Relaxed structures from a DFT study of these cases:
- N on O's site with added H near the interface of amorphous Al2O3 on amorphous InGaZn4O7
- N on O's site near the interface of amorphous Al2O3 on amorphous InGaZn4O7

They can include metastable forms and reference structures, such as a clean host or a free molecule. Learned potentials proposed many of the starting structures, and made any amorphous part.

A periodic cell (Al52Ga11HIn11NO154Zn44, charge +4, net moment 2 μB), relaxed in HSE06:
274
Lattice="11 0 0 0 11 0 0 0 25.5228" pbc="T T T"
O 2.199 0.294 0.01
Al 3.635 1.325 0.001
Zn 3.625 4.342 0.05
Zn 0.567 1.328 0.072
O 5.61 3.963 0.142
Zn 2.424 6.812 0.1
Al 10.662 4.61 0.304
O 8.542 7.654 0.276
Zn 5.096 8.637 0.34
Zn 10.562 7.902 0.391
Ga 6.678 0.493 0.467
In 7.376 5.737 0.47
O 7.01 9.715 0.573
O 3.21 8.764 0.711
Zn 8.651 2.349 1.317
O 3.019 5.598 1.411
O 6.03 7.167 1.412
O 4.015 1.885 1.657
O 10.464 1.612 1.769
O 7.791 4.082 1.991
O 6.923 1.405 2.07
O 10.796 4.545 2.129
O 0.814 7.62 2.133
In 7.729 8.474 2.111
In 5.755 3.194 2.245
Zn 4.466 6.517 2.368
Zn 1.372 5.761 2.507
Zn 2.369 8.859 2.493
Zn 10.737 10.933 2.664
O 9.54 9.445 2.885
Ga 3.11 0.962 2.978
O 1.728 10.683 2.973
Zn 0.383 2.784 3.104
O 4.881 4.84 3.297
O 8.521 6.857 3.251
In 9.029 4.758 3.549
Zn 10.524 7.816 3.551
O 3.803 7.936 3.578
O 6.985 9.646 3.666
O 4.444 0.027 3.823
Zn 6.395 0.638 3.796
O 2.217 2.419 3.791
O 5.588 2.484 4.414
O 2.001 5.465 4.418
Zn 5.238 9.031 4.386
Ga 8.729 10.089 4.55
In 3.465 3.862 4.601
O 10.37 0.192 4.725
O 10.259 3.354 4.676
Zn 5.748 5.697 4.822
O 0.983 8.474 4.911
Zn 1.193 10.433 4.948
Zn 2.64 7.327 5.036
O 7.597 4.972 5.132
O 10.088 6.284 5.125
Ga 8.15 6.976 5.128
O 7.773 0.482 5.398
O 6.353 7.382 5.456
Zn 4.412 0.675 5.657
In 0.447 4.81 5.716
O 8.973 8.622 5.674
Zn 9.507 1.614 5.847
O 4.711 4.564 6.103
O 2.524 0.183 6.182
In 6.579 3.281 6.154
O 5.106 9.803 6.205
In 10.773 7.915 6.505
O 1.823 3.56 6.674
O 3.373 7.734 6.782
Zn 6.707 10.79 6.894
Zn 1.612 1.627 6.966
O 5.507 1.516 7.116
O 8.328 2.57 7.221
Zn 5.6 8.091 7.189
Zn 3.305 9.639 7.241
O 0.701 6.199 7.412
O 10.794 1.372 7.51
N 8.765 7.111 7.836
O 0.704 9.209 7.852
Zn 4.668 5.044 7.961
O 8.776 5.902 8.129
Zn 2.537 6.811 8.2
O 6.339 4.082 8.318
O 6.716 9.547 8.4
Zn 9.834 2.712 8.521
Ga 1.919 3.826 8.517
Zn 4.247 1.27 8.605
O 5.456 6.745 8.598
H 1.081 8.699 8.606
Zn 6.975 2.309 8.74
Zn 0.105 10.878 8.673
O 2.532 2.139 8.923
Zn 10.678 5.832 9.028
O 3.862 10.382 8.956
O 3.064 5.107 9.121
O 0.214 3.973 9.315
Zn 6.973 5.564 9.296
In 8.181 8.748 9.591
O 2.134 7.883 9.729
O 9.529 10.288 9.68
O 5.743 1.405 9.979
O 8.599 2.222 10.09
Zn 5.613 10.289 10.063
O 1.157 0.012 10.306
O 10.412 7.098 10.386
Zn 5.344 7.327 10.418
O 7.458 7.029 10.496
In 2.814 9.665 10.695
Ga 8.588 0.478 10.802
In 2.147 1.716 11.034
Ga 1.079 7.318 11.127
O 7.301 10.216 11.159
O 6.56 3.944 11.332
Zn 3.433 5.086 11.316
O 4.706 8.891 11.268
Ga 5.365 2.469 11.427
O 3.685 3.186 11.472
Ga 8.311 3.484 11.468
Zn 0.343 4.389 11.451
Zn 10.791 10.068 11.494
O 9.479 4.848 11.693
O 3.513 0.343 11.803
Zn 8.94 6.922 11.83
O 1.661 5.76 11.981
O 4.896 6.168 11.965
O 0.679 2.658 12.149
O 1.206 8.868 12.07
O 9.719 0.495 12.206
O 9.398 8.702 12.589
Zn 6.388 5.335 12.854
O 8.381 2.535 13.037
Zn 4.708 7.888 13.04
Zn 7.75 9.633 13.041
O 5.634 1.587 13.111
Ga 10.188 1.988 13.235
Al 4.117 0.507 13.425
O 8.003 6.238 13.592
Zn 10.98 8.585 13.72
Zn 9.64 5.273 13.849
O 2.963 7.524 13.871
Al 1.97 6.068 14.086
O 6.377 8.357 14.068
Ga 6.999 2.347 14.244
Zn 1.583 2.647 14.206
Zn 4.277 3.268 14.159
O 2.676 4.418 14.201
O 0.164 6.648 14.162
O 3.208 1.653 14.274
O 6.146 4.051 14.341
O 4.218 9.951 14.332
O 0.254 1.18 14.407
O 10.462 3.672 14.373
O 7.186 10.701 14.581
O 1.21 9.595 14.862
Al 7.565 7.33 14.988
Al 2.829 8.896 14.969
Al 5.789 9.778 15.264
Al 0.343 10.964 15.596
O 7.765 1.871 15.831
O 9.104 7.784 15.797
O 1.71 5.979 15.941
O 9.673 10.39 15.941
Al 8.094 0.161 16.02
O 4.276 5.68 15.983
Al 0.082 6.73 16.025
Al 10.726 3.75 16.115
Al 5.847 4.778 16.093
O 1.459 3.232 16.244
O 4.584 3.234 16.182
Al 2.887 4.456 16.158
O 6.743 6.384 16.178
O 10.041 5.386 16.514
O 5.329 0.148 16.551
O 3.168 8.377 16.599
O 6.464 8.909 16.664
O 7.358 4.155 16.984
Al 9.709 8.948 16.985
O 0.85 0.535 17.088
Al 4.826 1.769 17.145
O 0.308 8.175 17.071
O 9.813 2.87 17.256
Al 3.52 6.491 17.427
Al 1.592 1.981 17.547
Al 7.928 2.531 17.574
Al 8.551 5.313 17.557
O 7.723 0.018 17.756
Al 6.419 7.446 17.774
Al 1.896 8.627 17.849
O 3.26 1.51 17.932
O 3.021 4.736 17.915
Al 6.083 10.242 17.986
O 6.147 2.334 18.231
O 5.04 6.506 18.404
O 7.79 6.588 18.517
O 2.415 7.176 18.627
O 9.459 9.428 18.667
O 2.204 10.025 18.831
O 1.072 2.94 18.919
O 5.922 8.793 19.023
O 8.771 1.899 19.119
Al 10.186 3.057 19.123
O 9.169 4.566 19.103
Al 3.315 0.324 19.25
O 5.078 0.119 19.317
Al 8.935 0.137 19.262
Al 2.487 4.18 19.47
Al 5.719 3.104 19.74
O 3.914 3.109 20.086
O 6.447 4.696 20.061
O 1.126 5.272 20.072
Al 8.172 5.623 20.142
Al 5.183 5.931 20.072
O 0.713 8.399 20.127
Al 9.987 8.511 20.064
O 10.663 0.235 20.261
Al 2.004 6.942 20.325
Al 1.172 10.132 20.412
O 9.287 7.014 20.45
Al 5.005 8.656 20.538
O 3.562 5.582 20.627
O 7.74 10.783 20.563
O 2.431 0.423 20.786
Al 6.095 0.343 20.86
O 10.532 3.003 20.961
O 3.281 8.342 20.95
O 5.86 2.06 21.153
O 5.835 7.18 21.162
Al 0.574 4.335 21.423
O 5.28 9.979 21.647
Al 10.746 1.396 21.678
O 9.517 9.177 21.66
Al 4.194 2.618 21.827
O 8.389 5.532 22.003
O 2.188 3.748 22.064
O 1.814 6.622 22.123
Al 9.013 7.284 22.179
Al 8.386 10.457 22.235
O 0.942 10.065 22.353
O 9.238 1.085 22.527
Al 3.277 5.347 22.488
Al 2.341 0.307 22.576
Al 2.945 8.086 22.706
O 3.937 1.146 22.791
O 4.679 4.066 22.785
O 6.826 0.312 22.981
O 1.056 1.6 22.978
O 10.802 4.803 22.965
Al 5.944 7.248 23.029
O 7.631 7.898 23.029
O 4.181 6.856 23.146
Al 8.974 4.556 23.297
O 10.402 7.484 23.286
O 7.561 3.366 23.354
Al 10.602 9.303 23.356
Al 5.065 10.558 23.369
Al 7.894 1.647 23.506
O 3.253 9.842 23.477
Al 0.781 6.359 23.616
Al 1.652 3.279 23.78
Al 6.036 4.188 23.892
O 8.947 9.909 23.915
O 2.313 5.119 24.102
O 6.473 5.862 24.092
O 5.765 8.864 24.078
O 1.887 7.889 24.163
Al 7.707 8.835 24.569
O 3.021 2.734 24.772
Al 2.114 9.555 24.98
O 5.069 0.395 25.079
O 0.406 3.194 25.11
O 9.052 4.747 25.085
O 0.289 9.557 25.079
O 8.026 1.479 25.232
O 0.37 6.154 25.417

A periodic cell (Al52Ga11HIn11NO154Zn44, charge +4, net moment 2 μB), relaxed in HSE06:
274
Lattice="11 0 0 0 11 0 0 0 25.5228" pbc="T T T"
O 2.201 0.293 0.004
Zn 3.628 4.338 0.042
Zn 0.567 1.321 0.076
O 5.611 3.955 0.135
Zn 2.438 6.809 0.089
Al 10.666 4.607 0.298
O 8.547 7.652 0.283
Zn 5.099 8.636 0.345
Zn 10.568 7.898 0.39
Ga 6.681 0.489 0.467
In 7.38 5.735 0.466
O 7.014 9.711 0.581
O 3.211 8.761 0.709
Zn 8.653 2.349 1.314
O 3.026 5.596 1.402
O 6.035 7.162 1.413
O 4.015 1.886 1.648
O 10.461 1.604 1.772
O 7.79 4.078 1.982
O 6.922 1.404 2.071
O 10.799 4.543 2.123
O 0.809 7.615 2.131
In 7.731 8.465 2.122
In 5.75 3.187 2.232
Zn 4.469 6.51 2.365
Zn 1.38 5.759 2.494
Zn 2.364 8.857 2.49
Zn 10.723 10.928 2.678
O 9.539 9.434 2.911
Ga 3.111 0.957 2.966
O 1.722 10.685 2.961
Zn 0.386 2.783 3.098
O 4.88 4.824 3.29
O 8.522 6.852 3.268
In 9.033 4.756 3.537
Zn 10.52 7.796 3.55
O 3.804 7.932 3.566
O 6.99 9.642 3.675
O 4.444 0.012 3.801
Zn 6.4 0.617 3.786
O 2.217 2.415 3.781
O 5.552 2.457 4.428
O 2.018 5.466 4.402
Zn 5.232 9.033 4.38
In 3.468 3.851 4.602
Ga 8.727 10.067 4.58
O 10.37 0.178 4.747
O 10.265 3.357 4.668
Zn 5.738 5.694 4.809
O 1.003 8.49 4.889
Zn 1.21 10.452 4.938
Zn 2.649 7.326 5.03
O 7.583 4.948 5.099
O 10.101 6.289 5.13
Ga 8.143 6.949 5.157
O 7.773 0.479 5.405
O 6.332 7.384 5.43
Zn 4.431 0.713 5.63
In 0.463 4.818 5.696
O 8.959 8.6 5.72
Zn 9.511 1.613 5.852
In 6.583 3.276 6.138
O 4.716 4.559 6.105
O 2.539 0.222 6.163
O 5.105 9.831 6.193
In 10.816 7.945 6.49
O 1.83 3.574 6.665
O 3.383 7.767 6.768
Zn 6.699 10.799 6.9
Zn 1.612 1.646 6.963
O 5.514 1.54 7.133
O 8.333 2.587 7.211
Zn 5.56 8.094 7.158
Zn 3.3 9.678 7.226
O 0.775 6.223 7.376
O 10.797 1.399 7.52
O 8.272 6.462 7.518
O 0.764 9.243 7.84
Zn 4.667 5.014 7.971
N 9.117 7.174 8.063
Zn 2.61 6.834 8.215
O 6.387 4.125 8.306
O 6.708 9.542 8.395
Zn 9.829 2.751 8.513
Ga 1.889 3.861 8.508
Zn 4.229 1.299 8.607
O 5.39 6.766 8.589
H 1.128 8.729 8.597
Zn 6.969 2.333 8.743
Zn 0.124 10.899 8.672
O 2.507 2.173 8.928
O 3.858 10.407 8.948
Zn 10.715 5.985 8.973
O 3.069 5.105 9.127
Zn 6.995 5.666 9.17
O 0.167 4.073 9.266
In 8.181 8.802 9.607
O 2.156 7.887 9.745
O 9.55 10.314 9.679
O 5.734 1.418 9.974
O 8.596 2.241 10.082
Zn 5.615 10.308 10.05
O 1.168 0.023 10.31
O 7.491 7.03 10.438
Zn 5.343 7.329 10.418
O 10.482 7.043 10.491
In 2.828 9.685 10.693
Ga 8.61 0.505 10.804
In 2.14 1.733 11.043
Ga 1.149 7.32 11.182
O 7.312 10.245 11.153
Zn 3.457 5.074 11.335
O 4.724 8.906 11.262
Ga 5.358 2.45 11.446
O 6.536 3.921 11.369
Zn 0.318 4.437 11.412
O 3.684 3.18 11.486
Ga 8.289 3.487 11.472
Zn 10.808 10.073 11.497
O 9.454 4.845 11.713
O 3.518 0.359 11.806
Zn 8.944 6.92 11.828
O 1.696 5.747 12.016
O 4.91 6.181 11.966
O 0.664 2.7 12.121
O 1.234 8.892 12.087
O 9.742 0.507 12.202
O 9.397 8.716 12.574
Zn 6.39 5.328 12.86
O 8.382 2.523 13.036
Zn 4.714 7.899 13.041
Zn 7.757 9.65 13.041
O 5.632 1.576 13.13
Ga 10.199 2.01 13.227
Al 4.112 0.506 13.435
O 8.002 6.25 13.587
Zn 10.971 8.59 13.722
Zn 9.638 5.275 13.844
O 2.969 7.521 13.868
Al 1.975 6.06 14.076
O 6.382 8.367 14.065
Ga 7.006 2.344 14.249
Zn 1.589 2.66 14.21
Zn 4.287 3.257 14.174
O 2.692 4.412 14.211
O 0.165 6.654 14.154
O 3.205 1.65 14.289
O 4.218 9.948 14.333
O 0.273 1.185 14.385
O 10.463 3.677 14.379
O 6.154 4.049 14.352
O 7.192 10.706 14.586
O 1.21 9.594 14.863
Al 7.566 7.338 14.986
Al 2.828 8.891 14.968
Al 5.792 9.783 15.265
Al 0.351 10.976 15.585
O 7.771 1.874 15.838
O 9.107 7.798 15.788
O 1.71 5.976 15.932
O 9.682 10.4 15.937
Al 8.101 0.165 16.023
O 4.282 5.684 15.988
Al 0.087 6.734 16.018
Al 10.731 3.76 16.119
Al 5.853 4.781 16.098
O 1.462 3.238 16.248
O 4.589 3.237 16.192
Al 2.892 4.461 16.16
O 6.752 6.386 16.178
O 10.043 5.396 16.515
O 5.332 0.15 16.552
O 3.17 8.375 16.598
O 6.46 8.908 16.663
O 7.361 4.159 16.991
Al 9.718 8.956 16.98
O 0.854 0.543 17.079
O 0.312 8.175 17.068
Al 4.832 1.77 17.15
O 9.818 2.879 17.258
Al 3.528 6.494 17.431
Al 1.597 1.985 17.547
Al 7.934 2.537 17.577
Al 8.556 5.317 17.56
O 7.728 0.011 17.757
Al 6.424 7.447 17.774
Al 1.899 8.627 17.846
O 3.264 1.511 17.935
O 3.023 4.741 17.916
Al 6.086 10.241 17.986
O 6.154 2.331 18.235
O 5.046 6.507 18.407
O 7.794 6.59 18.52
O 2.419 7.179 18.627
O 9.467 9.429 18.666
O 2.202 10.027 18.828
O 1.077 2.94 18.922
O 5.928 8.793 19.025
O 8.778 1.896 19.116
Al 10.191 3.057 19.123
O 9.172 4.567 19.106
Al 3.317 0.322 19.249
O 5.079 0.117 19.316
Al 8.938 0.136 19.262
Al 2.492 4.181 19.471
Al 5.723 3.104 19.743
O 3.918 3.11 20.085
O 6.451 4.695 20.063
O 1.128 5.273 20.071
Al 8.175 5.623 20.144
Al 5.188 5.931 20.074
O 0.716 8.398 20.129
Al 9.989 8.51 20.064
O 10.667 0.234 20.262
Al 2.006 6.943 20.324
Al 1.175 10.131 20.412
O 9.29 7.014 20.452
Al 5.009 8.654 20.538
O 3.565 5.582 20.627
O 7.743 10.783 20.563
O 2.436 0.419 20.786
Al 6.097 0.341 20.858
O 3.285 8.342 20.949
O 10.533 3.003 20.961
O 5.862 2.057 21.154
O 5.839 7.179 21.164
Al 0.577 4.334 21.42
O 5.285 9.978 21.648
Al 10.748 1.396 21.677
O 9.519 9.176 21.661
Al 4.195 2.616 21.827
O 8.392 5.531 22.004
O 2.191 3.746 22.061
O 1.817 6.622 22.122
Al 9.015 7.284 22.18
Al 8.388 10.455 22.237
O 0.946 10.062 22.354
O 9.241 1.083 22.529
Al 3.28 5.346 22.486
Al 2.344 0.305 22.576
Al 2.947 8.086 22.704
O 3.939 1.145 22.793
O 4.682 4.065 22.783
O 6.83 0.31 22.983
O 1.059 1.599 22.974
O 10.806 4.799 22.964
Al 5.946 7.247 23.031
O 7.635 7.894 23.035
O 4.183 6.856 23.147
Al 8.979 4.553 23.294
O 10.405 7.482 23.287
O 7.565 3.364 23.352
Al 10.605 9.302 23.357
Al 5.069 10.555 23.369
Al 7.896 1.645 23.506
O 3.258 9.84 23.476
Al 0.784 6.357 23.614
Al 1.651 3.275 23.775
Al 6.039 4.185 23.888
O 8.949 9.907 23.918
O 2.315 5.117 24.099
O 6.473 5.859 24.092
O 5.77 8.862 24.083
O 1.888 7.889 24.16
Al 7.711 8.833 24.574
O 3.022 2.732 24.765
Al 2.116 9.553 24.978
O 5.073 0.391 25.078
O 0.407 3.187 25.11
O 9.056 4.745 25.081
O 0.292 9.555 25.08
O 8.027 1.476 25.233
O 0.376 6.151 25.414
Al 3.638 1.323 25.514

A periodic cell (Al52Ga11HIn11NO154Zn44, charge +3, net moment 1 μB), relaxed in HSE06:
274
Lattice="11 0 0 0 11 0 0 0 25.5228" pbc="T T T"
Al 3.627 1.326 -0.002
Zn 0.56 1.337 0.089
O 5.597 3.964 0.15
Zn 3.61 4.339 0.069
Zn 2.408 6.817 0.109
Al 10.657 4.613 0.309
O 8.53 7.65 0.274
Zn 5.08 8.63 0.34
Zn 10.552 7.905 0.437
Ga 6.667 0.493 0.473
In 7.368 5.736 0.49
O 7.001 9.714 0.565
O 3.191 8.769 0.712
Zn 8.632 2.356 1.322
O 3.003 5.604 1.414
O 6.001 7.166 1.403
O 3.996 1.892 1.65
O 10.449 1.617 1.766
O 7.782 4.083 1.996
O 6.906 1.412 2.066
O 10.791 4.544 2.127
In 7.709 8.468 2.111
O 0.785 7.627 2.159
In 5.739 3.204 2.268
Zn 4.447 6.521 2.389
Zn 1.358 5.769 2.524
Zn 2.348 8.866 2.499
Zn 10.71 10.931 2.658
O 9.521 9.438 2.86
Ga 3.087 0.975 2.978
O 1.704 10.691 2.964
Zn 0.37 2.786 3.113
O 8.459 6.834 3.225
O 4.857 4.849 3.316
In 9.029 4.765 3.561
Zn 10.508 7.827 3.614
O 3.774 7.946 3.58
O 6.95 9.662 3.636
O 4.424 0.043 3.81
Zn 6.369 0.651 3.798
O 2.207 2.437 3.78
O 5.584 2.5 4.406
O 2.001 5.475 4.414
Zn 5.217 9.041 4.386
Ga 8.689 10.088 4.528
In 3.445 3.867 4.646
O 10.336 0.194 4.705
O 10.254 3.35 4.68
Zn 5.726 5.703 4.847
Zn 1.156 10.439 4.948
O 0.958 8.482 4.963
O 7.58 4.972 5.13
O 10.086 6.274 5.068
Ga 8.133 6.966 5.114
Zn 2.617 7.336 5.056
O 7.745 0.485 5.381
O 6.337 7.395 5.452
O 8.966 8.602 5.588
Zn 4.376 0.679 5.655
In 0.443 4.822 5.713
Zn 9.492 1.604 5.849
O 2.495 0.21 6.149
O 4.707 4.569 6.133
In 6.576 3.286 6.163
O 5.062 9.832 6.187
O 1.845 3.557 6.645
In 10.764 7.931 6.587
O 3.392 7.742 6.781
Zn 6.663 10.834 6.884
Zn 1.601 1.64 6.97
O 5.468 1.553 7.101
O 8.322 2.547 7.219
Zn 5.519 8.134 7.166
Zn 3.192 9.652 7.254
O 0.801 6.156 7.382
O 10.787 1.36 7.505
O 0.914 9.275 7.824
Zn 4.721 5.042 8.013
O 8.849 6.184 7.984
N 9.185 7.495 8.02
Zn 2.578 6.797 8.204
O 6.422 4.137 8.294
O 6.659 9.63 8.395
Zn 9.831 2.705 8.517
Ga 1.918 3.851 8.494
Zn 4.229 1.27 8.602
O 5.488 6.782 8.564
H 1.202 8.747 8.605
Zn 0.142 10.875 8.676
Zn 6.967 2.355 8.775
O 2.513 2.155 8.919
Zn 10.631 5.848 8.924
O 3.837 10.391 8.949
Zn 7.183 5.757 8.982
O 3.098 5.087 9.138
O 0.206 3.978 9.284
In 8.183 8.771 9.46
O 2.18 7.862 9.741
O 9.562 10.299 9.674
O 5.721 1.411 9.967
O 8.595 2.217 10.086
Zn 5.621 10.287 10.054
O 1.175 0.001 10.321
Zn 5.438 7.29 10.429
O 10.521 6.898 10.488
O 7.477 7.06 10.466
In 2.838 9.659 10.7
Ga 8.615 0.47 10.796
In 2.134 1.716 11.033
Ga 1.162 7.273 11.153
O 7.309 10.242 11.159
Zn 3.472 5.056 11.317
O 4.73 8.871 11.251
O 6.526 3.867 11.406
Zn 0.319 4.43 11.392
Ga 5.344 2.414 11.455
O 3.675 3.156 11.507
Ga 8.28 3.453 11.477
Zn 10.795 10.03 11.476
O 9.449 4.8 11.729
O 3.512 0.343 11.82
Zn 8.949 6.928 11.776
O 1.719 5.723 12.038
O 4.914 6.156 11.972
O 0.681 2.696 12.141
O 1.23 8.848 12.067
O 9.763 0.494 12.187
O 9.415 8.696 12.582
Zn 6.406 5.308 12.844
O 8.384 2.489 13.045
Zn 4.716 7.876 13.02
Zn 7.755 9.624 13.014
O 5.618 1.557 13.153
Ga 10.204 1.99 13.217
Al 4.098 0.494 13.45
O 8.007 6.236 13.581
Zn 10.996 8.568 13.704
Zn 9.648 5.263 13.8
O 2.979 7.508 13.875
Al 1.984 6.045 14.06
O 6.379 8.349 14.067
Ga 7.006 2.332 14.249
Zn 1.585 2.659 14.192
Zn 4.288 3.239 14.165
O 2.7 4.399 14.227
O 0.174 6.635 14.165
O 3.194 1.634 14.315
O 4.218 9.936 14.342
O 0.264 1.184 14.402
O 10.46 3.672 14.381
O 6.157 4.036 14.358
O 7.204 10.678 14.587
O 1.218 9.584 14.862
Al 7.572 7.316 14.973
Al 2.835 8.877 14.969
Al 5.798 9.763 15.255
Al 0.356 10.963 15.584
O 7.762 1.858 15.845
O 9.094 7.787 15.799
O 1.731 5.976 15.939
O 9.688 10.392 15.948
Al 8.103 0.151 16.021
O 4.291 5.674 15.996
Al 0.101 6.716 16.019
Al 10.726 3.751 16.115
Al 5.856 4.77 16.091
O 4.585 3.229 16.194
Al 2.899 4.447 16.158
O 6.762 6.374 16.182
O 1.457 3.234 16.252
O 10.054 5.388 16.535
O 5.33 0.143 16.55
O 3.169 8.367 16.604
O 6.433 8.896 16.67
O 7.36 4.149 16.995
Al 9.717 8.942 16.978
O 0.863 0.527 17.081
Al 4.827 1.76 17.145
O 0.312 8.164 17.068
O 9.816 2.869 17.259
Al 3.514 6.486 17.424
Al 1.594 1.978 17.541
Al 7.931 2.528 17.574
Al 8.551 5.316 17.556
Al 6.416 7.437 17.773
Al 1.896 8.62 17.846
O 7.723 10.991 17.756
O 3.261 1.506 17.939
O 3.022 4.731 17.92
Al 6.076 10.229 17.98
O 6.148 2.321 18.237
O 5.032 6.51 18.412
O 7.783 6.58 18.527
O 2.409 7.171 18.63
O 9.468 9.418 18.667
O 2.197 10.016 18.835
O 1.073 2.929 18.924
O 5.931 8.788 19.034
O 8.774 1.885 19.113
Al 10.185 3.05 19.119
O 9.163 4.558 19.107
O 5.07 0.107 19.316
Al 8.93 0.124 19.257
Al 3.308 0.316 19.25
Al 2.481 4.172 19.47
Al 5.713 3.098 19.739
O 3.909 3.105 20.091
O 6.438 4.689 20.063
O 1.12 5.267 20.072
Al 8.166 5.616 20.143
Al 5.177 5.927 20.074
O 0.71 8.392 20.14
Al 9.985 8.501 20.066
O 10.66 0.229 20.265
Al 2.002 6.935 20.327
Al 1.167 10.125 20.417
O 9.288 7.003 20.453
Al 5.006 8.649 20.541
O 3.556 5.578 20.632
O 7.736 10.78 20.563
O 2.428 0.412 20.79
Al 6.09 0.335 20.854
O 10.526 2.999 20.959
O 3.281 8.336 20.953
O 5.857 2.052 21.152
O 5.83 7.171 21.168
Al 0.565 4.334 21.424
O 5.277 9.975 21.648
Al 10.739 1.393 21.678
O 9.507 9.171 21.657
Al 4.196 2.614 21.831
O 8.376 5.529 22.005
O 2.179 3.75 22.065
O 1.809 6.618 22.124
Al 9.004 7.282 22.179
Al 8.382 10.454 22.236
O 0.932 10.064 22.361
O 9.231 1.084 22.528
Al 3.269 5.342 22.492
Al 2.334 0.305 22.58
Al 2.942 8.081 22.708
O 3.931 1.143 22.791
O 4.675 4.063 22.789
O 6.822 0.307 22.984
O 1.051 1.602 22.972
O 10.789 4.802 22.964
Al 5.938 7.241 23.035
O 7.623 7.897 23.029
O 4.176 6.849 23.15
Al 8.961 4.559 23.305
O 10.396 7.479 23.281
O 7.551 3.363 23.36
Al 10.596 9.294 23.366
Al 5.06 10.553 23.37
Al 7.887 1.644 23.51
O 3.247 9.838 23.475
Al 0.773 6.358 23.62
Al 1.645 3.28 23.78
Al 6.026 4.187 23.905
O 8.941 9.905 23.915
O 2.3 5.117 24.104
O 6.472 5.859 24.099
O 5.754 8.858 24.078
O 1.881 7.887 24.161
Al 7.7 8.832 24.572
O 3.018 2.737 24.765
Al 2.102 9.554 24.979
O 5.06 0.393 25.077
O 0.401 3.198 25.109
O 9.045 4.746 25.09
O 0.28 9.545 25.087
O 8.02 1.474 25.235
O 0.36 6.161 25.42
O 2.186 0.299 25.512
